Relaxed surfaces of AgCdAlTe3 (Cm)

Miller indices refer to the conventional cell with roughly a = 15.0 Å, b = 4.5 Å, c = 6.5 Å, beta = 115.4°. A slab's termination, or an adsorbate's site, needn't be the most stable one. Unless it was free, the lattice is the bulk crystal's, which may come from another functional.

A (010) slab (5 Ag, 5 Al, 5 Cd and 15 Te atoms), relaxed in r2SCAN+rVV10:
30
Lattice="6.4345 0 0 -0.0048 13.3571 0 0 0 23.2541" pbc="T T F"
Te 4.951 6.706 6.744
Te 4.809 10.882 6.941
Te 4.556 2.148 7.188
Cd 6.04 4.369 7.811
Al 5.907 8.781 7.845
Ag 5.902 13.222 7.869
Ag 3.6 6.739 9.155
Cd 3.324 11.172 9.296
Te 1.697 0.056 9.416
Al 3.207 2.168 9.392
Te 1.867 4.458 9.405
Te 1.535 8.797 9.464
Te 4.723 2.202 11.627
Cd 0.118 4.446 11.627
Te 4.882 6.745 11.627
Al 6.426 8.828 11.627
Te 4.94 10.981 11.627
Ag 0.018 13.344 11.627
Te 1.697 0.056 13.838
Te 1.867 4.458 13.849
Te 1.535 8.797 13.79
Al 3.207 2.168 13.862
Cd 3.324 11.172 13.958
Ag 3.6 6.739 14.1
Cd 6.04 4.369 15.443
Al 5.907 8.781 15.409
Ag 5.902 13.222 15.385
Te 4.556 2.148 16.067
Te 4.809 10.882 16.313
Te 4.951 6.706 16.51

A (100) slab (2 Ag, 2 Al, 2 Cd and 6 Te atoms), relaxed in r2SCAN+rVV10 with the first 4 atoms held:
12
Lattice="4.427 0 0 0 6.4345 0 0 0 25.4633" pbc="T T F"
Te 2.214 1.688 11.53
Cd 0 6.396 11.585
Ag 2.214 3.195 13.879
Te 0 4.832 13.898
Te 2.214 1.79 7.057
Ag 0 0.47 7.911
Al 2.214 3.039 9.242
Te 0 4.601 9.406
Te 2.214 1.308 15.925
Al 0 6.264 16.014
Cd 2.214 3.645 17.325
Te 0 4.99 18.305

A (51-2) slab (5 Ag, 5 Al, 5 Cd and 15 Te atoms), relaxed in r2SCAN+rVV10 with the first 6 atoms held:
30
Lattice="7.7355 0 0 -0.1405 10.9443 0 0 0 23.5986" pbc="T T F"
Te 6.313 4.521 11.694
Al 6.295 7.221 11.742
Cd 1.249 3.518 11.794
Te 3.862 8.053 11.782
Ag 3.799 10.805 11.772
Te 1.285 0.712 11.904
Te 3.635 8.381 6.896
Te 1.227 0.678 7.1
Te 6.119 4.316 7.223
Al 3.306 10.696 7.894
Ag 0.802 3.238 7.966
Cd 5.754 6.968 7.955
Ag 2.763 7.337 9.324
Al 5.009 3.654 9.443
Te 5.102 0.95 9.495
Te 2.583 4.538 9.548
Cd -0.097 10.808 9.519
Te -0.047 7.992 9.657
Te 5.317 0.947 13.909
Te 7.581 8.059 13.918
Al 7.494 10.737 13.942
Te 2.631 4.272 14.163
Cd 2.619 7.131 14.192
Ag 5.579 3.75 14.349
Al 0.746 3.238 15.593
Cd 3.548 10.43 15.56
Ag 5.877 6.782 15.705
Te 1.101 0.671 16.131
Te 3.591 7.95 16.645
Te 6.609 4.373 16.809

A (112) slab (5 Ag, 5 Al, 5 Cd and 15 Te atoms), relaxed in r2SCAN+rVV10 with the first 6 atoms held:
30
Lattice="7.7375 0 0 0.1445 10.9442 0 0 0 23.5803" pbc="T T F"
Te 5.131 4.474 11.693
Al 5.133 7.174 11.731
Cd 7.745 10.767 11.812
Te 2.511 0.708 11.887
Ag 2.542 3.46 11.858
Te 7.613 7.963 11.867
Te 2.454 0.658 6.94
Te 0.127 8.303 7.121
Te 5.359 4.243 7.223
Al 0.463 10.686 7.948
Cd 2.911 3.173 7.955
Ag 5.69 6.86 7.962
Ag 3.646 10.872 9.418
Te 6.289 0.89 9.5
Al 6.417 3.598 9.474
Cd 1.246 7.251 9.475
Te 3.925 8.081 9.631
Te 1.147 4.421 9.659
Te 3.773 8 13.903
Al 3.899 10.682 13.955
Te 6.217 0.617 14.086
Cd 6.395 3.418 14.1
Te 1.216 4.546 14.098
Ag 0.875 7.451 14.449
Al 2.824 3.091 15.4
Ag 0.356 10.14 15.685
Cd 5.579 6.949 15.803
Te 2.596 0.613 16.142
Te 4.919 4.217 16.376
Te 7.804 7.833 17.021
